Relaxed structures: Pbcn Mo2C(010) on P4/mmm FePt(101)

1 cell of Mo2C(010) on 2 of FePt(101), with [100] along [10-1]; the film is strained by +4.8% and −2.5% in the plane and −0.7% along its normal. The learned potential PET-MAD placed the film on the substrate, for up to three pairs of terminations. DFT then relaxed up to 6 Å on each side of the interface, with the rest of the substrate held and the rest of the film rigid, and the same atoms of each slab alone.

The interface (8 C, 12 Fe, 16 Mo and 12 Pt atoms), relaxed in r2SCAN+rVV10:
48
Lattice="0 4.6038 0 -5.4544 0 0 0 0 38.4" pbc="T T F"
Fe -2.727 1.13 7.496
Fe 0 1.13 7.496
Pt -4.091 3.432 7.496
Pt -1.364 3.432 7.496
Pt -4.091 0.444 9.693
Pt -1.364 0.444 9.693
Fe -2.727 2.746 9.693
Fe 0 2.746 9.693
Pt -4.091 2.059 11.89
Pt -1.364 2.059 11.89
Fe -2.727 4.361 11.89
Fe 0 4.361 11.89
Fe -2.728 1.39 14.098
Fe -0.005 1.387 14.092
Pt -4.093 3.693 14.074
Pt -1.365 3.681 14.071
Pt -1.363 0.645 16.273
Pt -4.095 0.678 16.278
Fe -5.442 2.962 16.275
Fe -2.74 2.96 16.251
Fe -2.777 0.021 18.448
Pt -1.359 2.292 18.436
Pt -4.082 2.287 18.526
Fe -5.44 4.529 18.451
C -4.091 4.596 20.288
Mo -0.318 1.22 20.639
Mo -2.402 3.385 20.639
C -1.36 0.003 21.919
Mo -3.179 1.209 21.87
Mo -4.998 3.396 21.877
C -4.091 2.3 23.431
Mo -0.439 1.086 23.506
Mo -2.291 3.521 23.508
Mo -3.161 1.119 24.898
C -1.366 2.301 24.929
Mo -5.024 3.483 24.897
C -4.092 4.603 26.446
Mo -0.416 1.179 26.477
Mo -2.314 3.426 26.474
Mo -3.184 1.184 27.912
Mo -5.001 3.42 27.91
C -1.365 4.602 27.91
Mo -0.413 1.056 29.482
C -4.087 2.302 29.509
Mo -2.306 3.545 29.483
Mo -2.959 1.096 30.688
Mo -5.211 3.508 30.689
C -1.359 2.302 30.992

The strained slab of Pbcn Mo2C(010) alone (8 C and 16 Mo atoms), relaxed in r2SCAN+rVV10:
24
Lattice="0 4.6038 0 -5.4544 0 0 0 0 24" pbc="T T F"
C -4.107 4.598 6.714
Mo -0.262 1.215 6.99
Mo -2.498 3.376 6.991
Mo -3.168 1.242 8.18
Mo -5.048 3.35 8.178
C -1.38 4.598 8.152
C -4.108 2.296 9.746
Mo -0.497 1.067 9.79
Mo -2.264 3.525 9.791
Mo -3.172 1.119 11.21
C -1.38 2.296 11.233
Mo -5.042 3.474 11.209
C -4.107 4.598 12.749
Mo -0.431 1.174 12.781
Mo -2.329 3.421 12.777
Mo -3.199 1.179 14.216
Mo -5.016 3.415 14.214
C -1.38 4.597 14.213
Mo -0.428 1.052 15.785
C -4.102 2.297 15.812
Mo -2.321 3.54 15.786
Mo -2.975 1.091 16.991
Mo -5.227 3.503 16.992
C -1.374 2.297 17.296

The interface (8 C, 12 Fe, 16 Mo and 12 Pt atoms), relaxed in r2SCAN+rVV10:
48
Lattice="0 4.6038 0 -5.4544 0 0 0 0 38.4" pbc="T T F"
Fe -2.727 1.13 7.419
Fe 0 1.13 7.419
Pt -4.091 3.432 7.419
Pt -1.364 3.432 7.419
Pt -4.091 0.444 9.616
Pt -1.364 0.444 9.616
Fe -2.727 2.746 9.616
Fe 0 2.746 9.616
Pt -4.091 2.059 11.814
Pt -1.364 2.059 11.814
Fe -2.727 4.361 11.814
Fe 0 4.361 11.814
Fe -2.733 1.349 13.985
Fe -0.007 1.355 14.012
Pt -4.094 3.654 13.992
Pt -1.367 3.659 14.017
Pt -4.09 0.652 16.19
Pt -1.388 0.66 16.221
Fe -5.417 2.948 16.184
Fe -2.772 2.957 16.168
Fe -0.028 0.081 18.325
Pt -1.375 2.519 18.331
Pt -4.097 2.319 18.418
Fe -2.723 0.112 18.529
C -2.681 0.171 20.509
Mo -0.883 1.153 20.52
Mo -4.469 3.784 20.544
C -5.415 2.471 21.927
Mo -3.65 1.312 22.049
Mo -1.71 3.644 22.052
Mo -0.888 1.302 23.479
C -2.685 2.474 23.497
Mo -4.479 3.65 23.486
C -5.413 0.174 25.018
Mo -3.621 1.34 25.01
Mo -1.748 3.612 25.007
C -2.684 0.174 26.496
Mo -0.899 1.345 26.486
Mo -4.468 3.607 26.489
Mo -3.63 1.307 28.016
C -5.413 2.475 27.992
Mo -1.74 3.646 28.016
Mo -0.912 1.312 29.479
C -2.687 2.476 29.534
Mo -4.46 3.638 29.48
Mo -3.646 1.117 30.829
Mo -1.727 3.835 30.828
C -5.412 0.172 31.057

The strained slab of Pbcn Mo2C(010) alone (8 C and 16 Mo atoms), relaxed in r2SCAN+rVV10:
24
Lattice="0 4.6038 0 -5.4544 0 0 0 0 24" pbc="T T F"
C -2.724 4.584 6.689
Mo -0.903 0.853 6.828
Mo -4.545 3.71 6.828
C -5.451 2.282 8.135
Mo -3.721 1.065 8.314
Mo -1.728 3.499 8.314
Mo -0.947 1.096 9.705
C -2.724 2.282 9.725
Mo -4.502 3.468 9.705
Mo -3.656 1.152 11.255
Mo -1.793 3.413 11.255
C -5.451 4.583 11.255
Mo -0.94 1.151 12.727
Mo -4.508 3.413 12.73
C -2.725 4.585 12.737
C -5.453 2.282 14.233
Mo -3.671 1.114 14.257
Mo -1.781 3.452 14.257
Mo -0.953 1.119 15.72
Mo -4.501 3.444 15.721
C -2.728 2.283 15.775
Mo -3.687 0.924 17.07
Mo -1.768 3.641 17.069
C -5.452 4.582 17.298
